Relaxed structures from a DFT study of these cases:
- the reaction Li(CO)* + CO(g) → Li(CO)2* at a top Li atom (originally bonded to 5 F) on LiF(100)
- the reaction Li(CO)2* + F* → Li vacancy + LiF(CO)2(g) at a top Li atom (originally bonded to 5 F) on LiF(100)
- the reaction Li* + F* → Li vacancy + LiF(g) at a top Li atom (originally bonded to 5 F) on LiF(100)
- the reaction Li* + F* + 2 CO(g) → Li vacancy + LiF(CO)2(g) at a top Li atom (originally bonded to 5 F) on LiF(100)
- the etch reaction LiF(s) + 2 CO(g) → LiF(CO)2(g) of bulk LiF (Fm-3m)
- a top Li atom (originally bonded to 5 F) carrying 1 CO on LiF(100)
- a top Li atom (originally bonded to 5 F) carrying 2 CO on LiF(100)

They can include metastable forms and reference structures, such as a clean host or a free molecule. Learned potentials proposed many of the starting structures, and made any amorphous part.

A slab (2 C, 75 F, 75 Li and 2 O atoms), relaxed in r2SCAN+rVV10 with the first 60 atoms held:
154
Lattice="11.5842 0 0 -5.4514 10.2214 0 0 0 27.5" pbc="T T F"
F 0 0 6
F 2.726 0.682 6
F 5.452 1.363 6
F 8.177 2.044 6
F -0.681 2.726 6
F 2.045 3.407 6
F 4.77 4.088 6
F 7.496 4.77 6
F -1.363 5.451 6
F 1.363 6.133 6
F 4.089 6.814 6
F 6.814 7.496 6
F -2.044 8.177 6
F 0.682 8.859 6
F 3.407 9.54 6
Li 7.155 0.34 6.057
Li 9.881 1.022 6.057
Li 1.022 1.703 6.057
Li 3.748 2.385 6.057
Li 6.473 3.066 6.057
Li 9.199 3.748 6.058
Li 0.341 4.429 6.057
Li 3.066 5.111 6.057
Li 5.792 5.792 6.057
Li -3.066 6.473 6.057
Li -0.341 7.155 6.058
Li 2.385 7.836 6.057
Li 5.111 8.518 6.057
Li -3.748 9.199 6.057
Li -1.022 9.881 6.058
Li 0 0 7.998
F 7.155 0.341 8.009
Li 2.725 0.681 7.998
F 9.881 1.022 8.008
Li 5.451 1.363 7.999
F 1.023 1.704 8.008
Li 8.177 2.044 7.998
F 3.748 2.385 8.009
Li -0.682 2.725 7.998
F 6.474 3.067 8.008
Li 2.044 3.407 7.998
F 9.2 3.748 8.008
Li 4.77 4.088 7.998
F 0.341 4.429 8.008
Li 7.495 4.77 7.998
F 3.067 5.111 8.009
Li -1.363 5.451 7.998
F 5.793 5.792 8.008
Li 1.363 6.133 7.998
F -3.066 6.474 8.008
Li 4.088 6.814 7.998
F -0.34 7.155 8.008
Li 6.814 7.495 7.998
F 2.385 7.837 8.009
Li -2.045 8.177 7.998
F 5.111 8.518 8.008
Li 0.681 8.858 7.998
F -3.747 9.199 8.008
Li 3.407 9.54 7.998
F -1.022 9.881 8.008
F 7.505 4.763 9.949
F 11.581 0.004 10.002
Li 7.164 0.336 10
F 2.725 0.674 9.995
Li 9.879 1.012 10
F 5.456 1.365 9.994
Li 1.028 1.69 9.994
F 8.172 2.056 10.001
Li 3.745 2.395 10.002
F -0.686 2.729 9.998
Li 6.452 3.064 9.974
F 2.042 3.406 9.999
Li 9.208 3.744 9.972
F 4.772 4.081 9.99
Li 0.353 4.434 9.993
Li 3.083 5.118 10.012
F -1.364 5.448 9.993
Li 5.765 5.816 9.986
F 1.364 6.13 10.005
Li -3.073 6.497 9.979
F 4.083 6.816 9.992
Li -0.33 7.152 9.996
F 6.822 7.495 9.987
Li 2.405 7.832 10.013
F -2.043 8.172 9.996
Li 5.114 8.507 10.019
F 0.684 8.858 9.999
Li -3.768 9.187 10.009
F 3.405 9.55 10.004
Li -1.025 9.879 9.984
Li 7.451 4.811 11.793
F 5.825 5.77 11.917
F 7.152 0.372 11.995
Li 2.713 0.666 11.99
F 9.865 1.061 12.001
Li 5.425 1.337 11.956
F 1.026 1.697 11.975
Li 8.159 2.066 11.983
F 3.753 2.367 11.981
Li -0.641 2.707 11.951
F 6.483 3.102 12.014
Li 2.065 3.402 11.989
F 9.163 3.778 12.003
F 0.323 4.423 11.99
F 3.073 5.095 11.998
Li -1.363 5.452 11.97
Li 1.39 6.133 12.006
F -3.061 6.437 11.992
F -0.35 7.14 11.988
F 2.38 7.848 11.999
Li -2.04 8.201 11.962
F 5.111 8.526 11.979
Li 0.694 8.854 11.986
F -3.747 9.182 12.006
Li 3.435 9.522 12.024
F -1.02 9.874 11.961
Li 6.12 10.174 12.022
Li 4.793 4.146 12.06
Li 4.163 6.822 12.096
Li 6.748 7.458 12.103
Li 7.116 0.292 13.95
Li 9.884 1.071 13.926
Li 1.039 1.69 13.937
Li 3.699 2.35 13.939
Li 6.299 2.882 13.907
Li 9.396 3.659 13.89
Li 0.404 4.418 13.935
Li -2.907 6.672 13.892
Li -0.285 7.185 13.94
Li -1.027 9.869 13.927
F -0.007 0.05 14.002
F 2.717 0.668 13.989
F 5.437 1.279 13.986
F 8.126 2.261 14.04
F -0.642 2.721 13.984
F 2.042 3.391 13.987
F 4.766 3.945 14.044
Li 3.138 5.08 13.963
F -1.504 5.411 14.031
F 1.307 6.106 13.995
F 3.992 6.793 13.995
F 7.003 7.385 14.02
Li 2.383 7.827 13.971
F -1.964 8.215 13.983
F 0.698 8.845 13.974
Li -3.787 9.198 13.99
F 3.359 9.673 14.019
Li 4.971 8.863 14.526
Li 5.578 6.681 15.011
F 5.249 8.052 16.049
C 5.921 4.992 16.504
O 2.354 7.697 16.616
C 3.046 6.817 16.773
O 5.83 4.238 17.332

A slab (2 C, 75 F, 75 Li and 2 O atoms), relaxed in r2SCAN+rVV10 with the first 60 atoms held:
154
Lattice="11.5842 0 0 -5.4514 10.2214 0 0 0 27.5" pbc="T T F"
F 0 0 6
F 2.726 0.682 6
F 5.452 1.363 6
F 8.177 2.044 6
F -0.681 2.726 6
F 2.045 3.407 6
F 4.77 4.088 6
F 7.496 4.77 6
F -1.363 5.451 6
F 1.363 6.133 6
F 4.089 6.814 6
F 6.814 7.496 6
F -2.044 8.177 6
F 0.682 8.859 6
F 3.407 9.54 6
Li 7.155 0.34 6.057
Li 9.881 1.022 6.057
Li 1.022 1.703 6.057
Li 3.748 2.385 6.057
Li 6.473 3.066 6.057
Li 9.199 3.748 6.058
Li 0.341 4.429 6.057
Li 3.066 5.111 6.057
Li 5.792 5.792 6.057
Li -3.066 6.473 6.057
Li -0.341 7.155 6.058
Li 2.385 7.836 6.057
Li 5.111 8.518 6.057
Li -3.748 9.199 6.057
Li -1.022 9.881 6.058
Li 0 0 7.998
F 7.155 0.341 8.009
Li 2.725 0.681 7.998
F 9.881 1.022 8.008
Li 5.451 1.363 7.999
F 1.023 1.704 8.008
Li 8.177 2.044 7.998
F 3.748 2.385 8.009
Li -0.682 2.725 7.998
F 6.474 3.067 8.008
Li 2.044 3.407 7.998
F 9.2 3.748 8.008
Li 4.77 4.088 7.998
F 0.341 4.429 8.008
Li 7.495 4.77 7.998
F 3.067 5.111 8.009
Li -1.363 5.451 7.998
F 5.793 5.792 8.008
Li 1.363 6.133 7.998
F -3.066 6.474 8.008
Li 4.088 6.814 7.998
F -0.34 7.155 8.008
Li 6.814 7.495 7.998
F 2.385 7.837 8.009
Li -2.045 8.177 7.998
F 5.111 8.518 8.008
Li 0.681 8.858 7.998
F -3.747 9.199 8.008
Li 3.407 9.54 7.998
F -1.022 9.881 8.008
F 7.506 4.763 9.949
F -0.003 0.006 10.001
Li 7.165 0.336 9.999
F 2.725 0.675 9.996
Li 9.88 1.011 10
F 5.456 1.364 9.995
Li 1.028 1.69 9.995
F 8.173 2.056 10.001
Li 3.745 2.395 10.002
F -0.686 2.729 10
Li 6.452 3.064 9.974
F 2.041 3.405 10.001
Li 9.209 3.744 9.972
F 4.772 4.08 9.99
Li 0.352 4.434 9.994
Li 3.082 5.117 10.012
F -1.364 5.448 9.995
Li 5.766 5.815 9.984
F 1.362 6.129 10.005
Li -3.072 6.497 9.979
F 4.083 6.815 9.991
Li -0.33 7.152 9.996
F 6.823 7.495 9.985
Li 2.403 7.833 10.011
F -2.043 8.172 9.997
Li 5.114 8.509 10.016
F 0.682 8.859 9.998
Li -3.769 9.188 10.009
F 3.404 9.551 10.002
Li -1.026 9.879 9.984
Li 7.452 4.811 11.792
F 5.826 5.77 11.915
F 7.153 0.372 11.995
Li 2.713 0.666 11.991
F 9.865 1.059 12.003
Li 5.424 1.338 11.955
F 1.025 1.695 11.979
Li 8.161 2.067 11.982
F 3.753 2.367 11.982
Li -0.641 2.707 11.954
F 6.484 3.102 12.011
Li 2.066 3.404 11.993
F 9.163 3.777 12.004
F 0.324 4.424 11.995
F 3.072 5.094 11.998
Li -1.363 5.453 11.972
Li 1.392 6.131 12.006
F -3.062 6.437 11.994
F -0.35 7.14 11.99
F 2.376 7.85 11.991
Li -2.041 8.201 11.962
F 5.111 8.527 11.968
Li 0.693 8.854 11.984
F -3.747 9.183 12.006
Li 3.438 9.521 12.023
F -1.02 9.874 11.963
Li 6.118 10.171 12.026
Li 4.793 4.148 12.059
Li 4.163 6.822 12.079
Li 6.745 7.46 12.102
Li 7.118 0.299 13.944
Li 9.888 1.063 13.928
Li 1.039 1.688 13.941
Li 3.701 2.353 13.942
Li 6.301 2.881 13.901
Li 9.398 3.657 13.891
Li 0.408 4.42 13.94
Li -2.912 6.674 13.895
Li -0.286 7.186 13.94
Li -1.028 9.869 13.928
F -0.011 0.04 14.013
F 2.716 0.668 13.991
F 5.436 1.281 13.986
F 8.125 2.26 14.041
F -0.641 2.717 13.987
F 2.045 3.392 13.991
F 4.774 3.951 14.042
Li 3.148 5.084 13.977
F -1.504 5.411 14.033
F 1.31 6.112 14.001
F 3.993 6.804 13.966
F 6.997 7.392 14.02
Li 2.389 7.826 13.951
F -1.965 8.215 13.984
F 0.701 8.846 13.979
Li -3.788 9.198 13.986
F 3.359 9.667 14.023
Li 4.964 8.839 14.556
Li 5.57 6.644 14.988
F 5.213 7.981 16.062
C 6.193 4.921 16.385
C 3.164 6.328 16.704
O 2.445 7.139 17.011
O 6.209 4.127 17.18

A slab (2 C, 75 F, 75 Li and 2 O atoms), relaxed in r2SCAN+rVV10 with the first 60 atoms held:
154
Lattice="11.5842 0 0 -5.4514 10.2214 0 0 0 27.5" pbc="T T F"
F 0 0 6
F 2.726 0.682 6
F 5.452 1.363 6
F 8.177 2.044 6
F -0.681 2.726 6
F 2.045 3.407 6
F 4.77 4.088 6
F 7.496 4.77 6
F -1.363 5.451 6
F 1.363 6.133 6
F 4.089 6.814 6
F 6.814 7.496 6
F -2.044 8.177 6
F 0.682 8.859 6
F 3.407 9.54 6
Li 7.155 0.34 6.057
Li 9.881 1.022 6.057
Li 1.022 1.703 6.057
Li 3.748 2.385 6.057
Li 6.473 3.066 6.057
Li 9.199 3.748 6.058
Li 0.341 4.429 6.057
Li 3.066 5.111 6.057
Li 5.792 5.792 6.057
Li -3.066 6.473 6.057
Li -0.341 7.155 6.058
Li 2.385 7.836 6.057
Li 5.111 8.518 6.057
Li -3.748 9.199 6.057
Li -1.022 9.881 6.058
Li 0 0 7.998
F 7.155 0.341 8.009
Li 2.725 0.681 7.998
F 9.881 1.022 8.008
Li 5.451 1.363 7.999
F 1.023 1.704 8.008
Li 8.177 2.044 7.998
F 3.748 2.385 8.009
Li -0.682 2.725 7.998
F 6.474 3.067 8.008
Li 2.044 3.407 7.998
F 9.2 3.748 8.008
Li 4.77 4.088 7.998
F 0.341 4.429 8.008
Li 7.495 4.77 7.998
F 3.067 5.111 8.009
Li -1.363 5.451 7.998
F 5.793 5.792 8.008
Li 1.363 6.133 7.998
F -3.066 6.474 8.008
Li 4.088 6.814 7.998
F -0.34 7.155 8.008
Li 6.814 7.495 7.998
F 2.385 7.837 8.009
Li -2.045 8.177 7.998
F 5.111 8.518 8.008
Li 0.681 8.858 7.998
F -3.747 9.199 8.008
Li 3.407 9.54 7.998
F -1.022 9.881 8.008
F 7.505 4.764 9.949
F 11.58 0.004 10.003
Li 7.165 0.335 9.999
F 2.724 0.674 9.994
Li 9.879 1.012 10
F 5.456 1.364 9.994
Li 1.028 1.691 9.993
F 8.173 2.056 10
Li 3.745 2.395 10.001
F -0.686 2.729 9.997
Li 6.452 3.064 9.974
F 2.041 3.407 9.999
Li 9.209 3.744 9.972
F 4.772 4.081 9.99
Li 0.353 4.435 9.993
Li 3.083 5.119 10.012
F -1.364 5.448 9.993
Li 5.764 5.816 9.986
F 1.364 6.13 10.005
Li -3.073 6.497 9.979
F 4.084 6.817 9.992
Li -0.33 7.152 9.996
F 6.821 7.496 9.987
Li 2.405 7.831 10.014
F -2.043 8.172 9.996
Li 5.113 8.507 10.02
F 0.684 8.858 9.999
Li -3.769 9.187 10.008
F 3.405 9.55 10.004
Li -1.025 9.878 9.983
Li 7.451 4.811 11.792
F 5.825 5.77 11.917
F 7.151 0.372 11.994
Li 2.712 0.666 11.988
F 9.864 1.062 12
Li 5.424 1.337 11.953
F 1.026 1.698 11.974
Li 8.159 2.066 11.982
F 3.752 2.366 11.979
Li -0.64 2.708 11.951
F 6.484 3.102 12.011
Li 2.065 3.403 11.988
F 9.163 3.778 12.001
F 0.325 4.424 11.992
F 3.073 5.095 11.998
Li -1.363 5.453 11.97
Li 1.39 6.134 12.008
F -3.062 6.438 11.993
F -0.35 7.141 11.988
F 2.381 7.847 12
Li -2.04 8.201 11.961
F 5.11 8.526 11.986
Li 0.695 8.853 11.987
F -3.748 9.182 12.007
Li 3.433 9.522 12.025
F -1.021 9.874 11.959
Li 6.12 10.176 12.022
Li 4.794 4.145 12.058
Li 4.163 6.821 12.099
Li 6.748 7.457 12.105
Li 7.114 0.292 13.947
Li 9.882 1.073 13.926
Li 1.04 1.691 13.936
Li 3.7 2.349 13.937
Li 6.301 2.88 13.904
Li 9.398 3.659 13.887
Li 0.406 4.42 13.938
Li -2.907 6.673 13.891
Li -0.287 7.187 13.94
Li -1.03 9.87 13.922
F -0.006 0.052 13.998
F 2.717 0.669 13.988
F 5.436 1.279 13.983
F 8.127 2.262 14.038
F -0.64 2.721 13.984
F 2.045 3.392 13.989
F 4.767 3.942 14.04
Li 3.139 5.079 13.958
F -1.502 5.412 14.029
F 1.307 6.108 13.997
F 3.992 6.79 14.001
F 7.001 7.383 14.027
Li 2.383 7.826 13.981
F -1.966 8.216 13.981
F 0.696 8.846 13.974
Li -3.788 9.199 13.99
F 3.357 9.674 14.015
Li 4.972 8.864 14.509
Li 5.576 6.69 15.028
F 5.24 8.075 16.046
C 5.793 4.973 16.511
O 2.358 7.709 16.63
C 3.052 6.831 16.782
O 5.632 4.198 17.308

A slab (2 C, 75 F, 75 Li and 2 O atoms), relaxed in r2SCAN+rVV10 with the first 60 atoms held:
154
Lattice="11.5842 0 0 -5.4514 10.2214 0 0 0 27.5" pbc="T T F"
F 0 0 6
F 2.726 0.682 6
F 5.452 1.363 6
F 8.177 2.044 6
F -0.681 2.726 6
F 2.045 3.407 6
F 4.77 4.088 6
F 7.496 4.77 6
F -1.363 5.451 6
F 1.363 6.133 6
F 4.089 6.814 6
F 6.814 7.496 6
F -2.044 8.177 6
F 0.682 8.859 6
F 3.407 9.54 6
Li 7.155 0.34 6.057
Li 9.881 1.022 6.057
Li 1.022 1.703 6.057
Li 3.748 2.385 6.057
Li 6.473 3.066 6.057
Li 9.199 3.748 6.058
Li 0.341 4.429 6.057
Li 3.066 5.111 6.057
Li 5.792 5.792 6.057
Li -3.066 6.473 6.057
Li -0.341 7.155 6.058
Li 2.385 7.836 6.057
Li 5.111 8.518 6.057
Li -3.748 9.199 6.057
Li -1.022 9.881 6.058
Li 0 0 7.998
F 7.155 0.341 8.009
Li 2.725 0.681 7.998
F 9.881 1.022 8.008
Li 5.451 1.363 7.999
F 1.023 1.704 8.008
Li 8.177 2.044 7.998
F 3.748 2.385 8.009
Li -0.682 2.725 7.998
F 6.474 3.067 8.008
Li 2.044 3.407 7.998
F 9.2 3.748 8.008
Li 4.77 4.088 7.998
F 0.341 4.429 8.008
Li 7.495 4.77 7.998
F 3.067 5.111 8.009
Li -1.363 5.451 7.998
F 5.793 5.792 8.008
Li 1.363 6.133 7.998
F -3.066 6.474 8.008
Li 4.088 6.814 7.998
F -0.34 7.155 8.008
Li 6.814 7.495 7.998
F 2.385 7.837 8.009
Li -2.045 8.177 7.998
F 5.111 8.518 8.008
Li 0.681 8.858 7.998
F -3.747 9.199 8.008
Li 3.407 9.54 7.998
F -1.022 9.881 8.008
F 11.579 0.001 10.004
Li 7.157 0.332 9.989
F 2.727 0.68 9.989
Li 9.887 1.007 9.989
F 5.458 1.365 9.998
Li 1.028 1.696 9.99
F 8.177 2.043 9.986
Li 3.747 2.393 9.995
F -0.684 2.723 9.992
Li 6.459 3.077 9.979
F 2.041 3.408 9.996
Li 9.202 3.755 9.975
F 4.766 4.08 9.989
Li 0.35 4.434 9.99
F 7.506 4.762 9.982
Li 3.075 5.123 10
F -1.365 5.453 9.996
Li 5.782 5.805 9.995
F 1.36 6.134 9.995
Li -3.08 6.482 9.995
F 4.084 6.819 9.989
Li -0.336 7.162 9.991
F 6.823 7.497 9.992
Li 2.399 7.833 10.005
F -2.044 8.17 10.003
Li 5.116 8.501 10.013
F 0.68 8.868 9.994
Li -3.757 9.186 10.005
F 3.409 9.548 10.005
Li -1.028 9.877 9.992
Li 8.179 2.035 11.91
Li 7.445 4.806 11.947
F 5.805 5.772 11.907
F 7.162 0.376 12.003
Li 2.722 0.674 11.972
F 9.863 1.043 12.007
Li 5.438 1.355 11.976
F 1.017 1.703 11.977
F 3.744 2.371 11.965
Li -0.654 2.705 11.954
F 6.5 3.073 11.99
Li 2.054 3.418 11.991
F 9.191 3.733 11.963
Li 4.756 4.162 12.024
F 0.329 4.427 11.975
F 3.061 5.113 11.989
Li -1.347 5.488 11.963
Li 1.387 6.149 11.998
F -3.073 6.432 12.027
F -0.345 7.159 11.975
F 2.363 7.858 11.968
Li -2.059 8.173 12.009
F 5.118 8.514 12.002
Li 0.683 8.861 11.985
F -3.732 9.209 11.975
Li 3.42 9.515 12.019
F -1.014 9.886 11.981
Li 6.138 10.19 12.013
Li 4.145 6.788 12.077
Li 6.78 7.44 12.085
Li 6.28 3.15 13.805
Li 9.378 3.822 13.766
Li 7.153 0.314 13.947
Li 9.906 0.952 13.948
Li 1.018 1.7 13.921
Li 3.674 2.369 13.899
Li 0.418 4.463 13.903
Li -0.338 7.164 13.924
Li 2.372 7.849 13.93
Li -3.738 9.218 13.934
Li -1.021 9.873 13.925
F 0.008 0.039 14.006
F 2.734 0.682 13.996
F 5.468 1.365 14.019
F -0.693 2.741 14.021
F 2.002 3.386 13.993
F 4.667 3.956 14.011
Li 3.186 5.172 13.969
F -1.327 5.454 14.011
F 1.337 6.139 13.992
Li -3.159 6.493 13.988
F 3.958 6.892 13.995
F 6.909 7.608 14.014
F -2.007 8.182 14.004
Li 5.152 8.352 13.988
F 0.679 8.872 14.001
F 3.392 9.565 14.002
F 8.197 1.999 14.302
F 7.693 4.537 14.291
Li 7.906 3.27 15.544
C 5.818 2.978 16.443
C -1.664 3.786 16.503
O 4.816 2.822 16.925
O -0.666 4.066 16.932

A slab (2 C, 75 F, 75 Li and 2 O atoms), relaxed in r2SCAN+rVV10 with the first 60 atoms held:
154
Lattice="11.5842 0 0 -5.4514 10.2214 0 0 0 27.5" pbc="T T F"
F 0 0 6
F 2.726 0.682 6
F 5.452 1.363 6
F 8.177 2.044 6
F -0.681 2.726 6
F 2.045 3.407 6
F 4.77 4.088 6
F 7.496 4.77 6
F -1.363 5.451 6
F 1.363 6.133 6
F 4.089 6.814 6
F 6.814 7.496 6
F -2.044 8.177 6
F 0.682 8.859 6
F 3.407 9.54 6
Li 7.155 0.34 6.057
Li 9.881 1.022 6.057
Li 1.022 1.703 6.057
Li 3.748 2.385 6.057
Li 6.473 3.066 6.057
Li 9.199 3.748 6.058
Li 0.341 4.429 6.057
Li 3.066 5.111 6.057
Li 5.792 5.792 6.057
Li -3.066 6.473 6.057
Li -0.341 7.155 6.058
Li 2.385 7.836 6.057
Li 5.111 8.518 6.057
Li -3.748 9.199 6.057
Li -1.022 9.881 6.058
Li 0 0 7.998
F 7.155 0.341 8.009
Li 2.725 0.681 7.998
F 9.881 1.022 8.008
Li 5.451 1.363 7.999
F 1.023 1.704 8.008
Li 8.177 2.044 7.998
F 3.748 2.385 8.009
Li -0.682 2.725 7.998
F 6.474 3.067 8.008
Li 2.044 3.407 7.998
F 9.2 3.748 8.008
Li 4.77 4.088 7.998
F 0.341 4.429 8.008
Li 7.495 4.77 7.998
F 3.067 5.111 8.009
Li -1.363 5.451 7.998
F 5.793 5.792 8.008
Li 1.363 6.133 7.998
F -3.066 6.474 8.008
Li 4.088 6.814 7.998
F -0.34 7.155 8.008
Li 6.814 7.495 7.998
F 2.385 7.837 8.009
Li -2.045 8.177 7.998
F 5.111 8.518 8.008
Li 0.681 8.858 7.998
F -3.747 9.199 8.008
Li 3.407 9.54 7.998
F -1.022 9.881 8.008
F 11.58 0.001 10.003
Li 7.156 0.332 9.988
F 2.727 0.68 9.989
Li 9.888 1.006 9.989
F 5.459 1.365 9.998
Li 1.028 1.696 9.99
F 8.177 2.043 9.986
Li 3.747 2.393 9.995
F -0.683 2.722 9.992
Li 6.458 3.078 9.978
F 2.04 3.408 9.996
Li 9.202 3.755 9.975
F 4.766 4.081 9.989
Li 0.349 4.434 9.99
F 7.506 4.762 9.981
Li 3.074 5.123 9.999
F -1.366 5.453 9.996
Li 5.782 5.806 9.995
F 1.359 6.134 9.995
Li -3.08 6.482 9.995
F 4.084 6.819 9.99
Li -0.336 7.161 9.992
F 6.823 7.497 9.993
Li 2.399 7.833 10.005
F -2.044 8.17 10.004
Li 5.116 8.501 10.013
F 0.68 8.867 9.994
Li -3.756 9.186 10.006
F 3.409 9.548 10.004
Li -1.027 9.878 9.992
Li 8.18 2.034 11.906
Li 7.445 4.806 11.945
F 5.804 5.771 11.907
F 7.163 0.376 12.002
Li 2.723 0.673 11.973
F 9.864 1.042 12.006
Li 5.44 1.357 11.977
F 1.018 1.702 11.978
F 3.745 2.371 11.966
Li -0.654 2.705 11.954
F 6.5 3.075 11.99
Li 2.054 3.418 11.99
F 9.189 3.733 11.963
Li 4.754 4.163 12.021
F 0.329 4.426 11.975
F 3.061 5.113 11.988
Li -1.349 5.486 11.965
Li 1.386 6.149 11.999
F -3.074 6.432 12.027
F -0.346 7.159 11.976
F 2.363 7.858 11.968
Li -2.058 8.173 12.01
F 5.118 8.515 12.002
Li 0.683 8.86 11.984
F -3.731 9.209 11.976
Li 3.42 9.515 12.018
F -1.013 9.886 11.982
Li 6.139 10.19 12.014
Li 4.145 6.788 12.079
Li 6.78 7.44 12.086
Li 6.278 3.164 13.804
Li 9.373 3.813 13.769
Li 7.157 0.315 13.944
Li 9.906 0.952 13.948
Li 1.021 1.699 13.922
Li 3.673 2.371 13.899
Li 0.415 4.46 13.903
Li -0.338 7.162 13.926
Li 2.373 7.849 13.929
Li -3.738 9.218 13.936
Li -1.02 9.871 13.924
F 0.009 0.036 14.007
F 2.737 0.681 13.997
F 5.474 1.366 14.019
F -0.691 2.74 14.02
F 2.002 3.385 13.992
F 4.662 3.958 14.008
Li 3.183 5.172 13.969
F -1.331 5.45 14.012
F 1.335 6.138 13.993
Li -3.159 6.493 13.987
F 3.958 6.89 13.998
F 6.909 7.607 14.014
F -2.006 8.181 14.005
Li 5.152 8.353 13.989
F 0.68 8.872 14
F 3.393 9.566 14.001
F 8.207 1.998 14.307
F 7.688 4.532 14.292
Li 7.901 3.267 15.55
C 5.8 2.925 16.425
C -1.685 3.844 16.515
O 4.798 2.748 16.899
O -0.696 4.161 16.94

A slab (2 C, 75 F, 75 Li and 2 O atoms), relaxed in r2SCAN+rVV10 with the first 60 atoms held:
154
Lattice="11.5842 0 0 -5.4514 10.2214 0 0 0 27.5" pbc="T T F"
F 0 0 6
F 2.726 0.682 6
F 5.452 1.363 6
F 8.177 2.044 6
F -0.681 2.726 6
F 2.045 3.407 6
F 4.77 4.088 6
F 7.496 4.77 6
F -1.363 5.451 6
F 1.363 6.133 6
F 4.089 6.814 6
F 6.814 7.496 6
F -2.044 8.177 6
F 0.682 8.859 6
F 3.407 9.54 6
Li 7.155 0.34 6.057
Li 9.881 1.022 6.057
Li 1.022 1.703 6.057
Li 3.748 2.385 6.057
Li 6.473 3.066 6.057
Li 9.199 3.748 6.058
Li 0.341 4.429 6.057
Li 3.066 5.111 6.057
Li 5.792 5.792 6.057
Li -3.066 6.473 6.057
Li -0.341 7.155 6.058
Li 2.385 7.836 6.057
Li 5.111 8.518 6.057
Li -3.748 9.199 6.057
Li -1.022 9.881 6.058
Li 0 0 7.998
F 7.155 0.341 8.009
Li 2.725 0.681 7.998
F 9.881 1.022 8.008
Li 5.451 1.363 7.999
F 1.023 1.704 8.008
Li 8.177 2.044 7.998
F 3.748 2.385 8.009
Li -0.682 2.725 7.998
F 6.474 3.067 8.008
Li 2.044 3.407 7.998
F 9.2 3.748 8.008
Li 4.77 4.088 7.998
F 0.341 4.429 8.008
Li 7.495 4.77 7.998
F 3.067 5.111 8.009
Li -1.363 5.451 7.998
F 5.793 5.792 8.008
Li 1.363 6.133 7.998
F -3.066 6.474 8.008
Li 4.088 6.814 7.998
F -0.34 7.155 8.008
Li 6.814 7.495 7.998
F 2.385 7.837 8.009
Li -2.045 8.177 7.998
F 5.111 8.518 8.008
Li 0.681 8.858 7.998
F -3.747 9.199 8.008
Li 3.407 9.54 7.998
F -1.022 9.881 8.008
F 11.58 0.001 10.003
Li 7.157 0.333 9.991
F 2.728 0.68 9.989
Li 9.887 1.007 9.991
F 5.459 1.366 10
Li 1.028 1.696 9.991
F 8.177 2.044 9.99
Li 3.747 2.393 9.996
F -0.684 2.723 9.993
Li 6.458 3.073 9.978
F 2.04 3.408 9.995
Li 9.203 3.751 9.975
F 4.766 4.08 9.988
Li 0.348 4.434 9.991
F 7.506 4.762 9.978
Li 3.073 5.122 9.998
F -1.367 5.453 9.997
Li 5.779 5.806 9.993
F 1.358 6.133 9.994
Li -3.078 6.485 9.992
F 4.084 6.818 9.989
Li -0.336 7.162 9.992
F 6.824 7.496 9.992
Li 2.399 7.833 10.004
F -2.044 8.17 10.003
Li 5.117 8.501 10.012
F 0.68 8.868 9.994
Li -3.756 9.187 10.006
F 3.41 9.547 10.004
Li -1.026 9.879 9.993
Li 8.18 2.033 11.928
Li 7.447 4.806 11.914
F 5.806 5.769 11.906
F 7.163 0.374 12.002
Li 2.724 0.675 11.973
F 9.867 1.039 12.004
Li 5.442 1.362 11.985
F 1.018 1.703 11.977
F 3.745 2.372 11.967
Li -0.655 2.705 11.956
F 6.501 3.08 11.996
Li 2.053 3.418 11.991
F 9.186 3.736 11.968
Li 4.75 4.161 12.021
F 0.327 4.427 11.974
F 3.058 5.113 11.984
Li -1.35 5.488 11.965
Li 1.385 6.148 11.997
F -3.076 6.43 12.03
F -0.347 7.16 11.975
F 2.362 7.856 11.966
Li -2.058 8.175 12.01
F 5.12 8.512 12.001
Li 0.683 8.861 11.984
F -3.731 9.209 11.976
Li 3.422 9.51 12.015
F -1.012 9.888 11.984
Li 6.14 10.19 12.012
Li 4.145 6.785 12.077
Li 6.781 7.437 12.088
Li 6.275 3.2 13.813
Li 9.374 3.823 13.776
Li 7.16 0.31 13.939
Li 9.907 0.943 13.942
Li 1.02 1.702 13.921
Li 3.673 2.374 13.901
Li 0.413 4.461 13.903
Li -0.337 7.165 13.924
Li 2.374 7.846 13.926
Li -3.741 9.221 13.935
Li -1.019 9.874 13.926
F 0.01 0.042 14.01
F 2.737 0.684 13.996
F 5.477 1.373 14.025
F -0.69 2.743 14.02
F 1.999 3.387 13.991
F 4.654 3.965 14.008
Li 3.178 5.171 13.969
F -1.334 5.457 14.01
F 1.335 6.138 13.99
Li -3.148 6.503 13.997
F 3.958 6.885 13.994
F 6.91 7.608 14.014
F -2.006 8.184 14.005
Li 5.149 8.348 13.987
F 0.681 8.873 14.001
F 3.399 9.551 13.997
F 8.224 1.963 14.28
F 7.694 4.495 14.348
Li 7.923 3.188 15.558
C 5.843 2.832 16.449
C -1.649 3.687 16.529
O 4.839 2.651 16.917
O -0.642 3.941 16.957

A molecule (2 C, 1 F, 1 Li and 2 O atoms), relaxed in r2SCAN+rVV10:
6
pbc="F F F"
Li -0.657 -0.319 -0.19
F 0.792 0.34 0.18
C -0.021 -1.668 1.388
O 0.713 -2.014 2.167
C -0.65 1.371 -1.55
O -0.178 2.291 -1.995
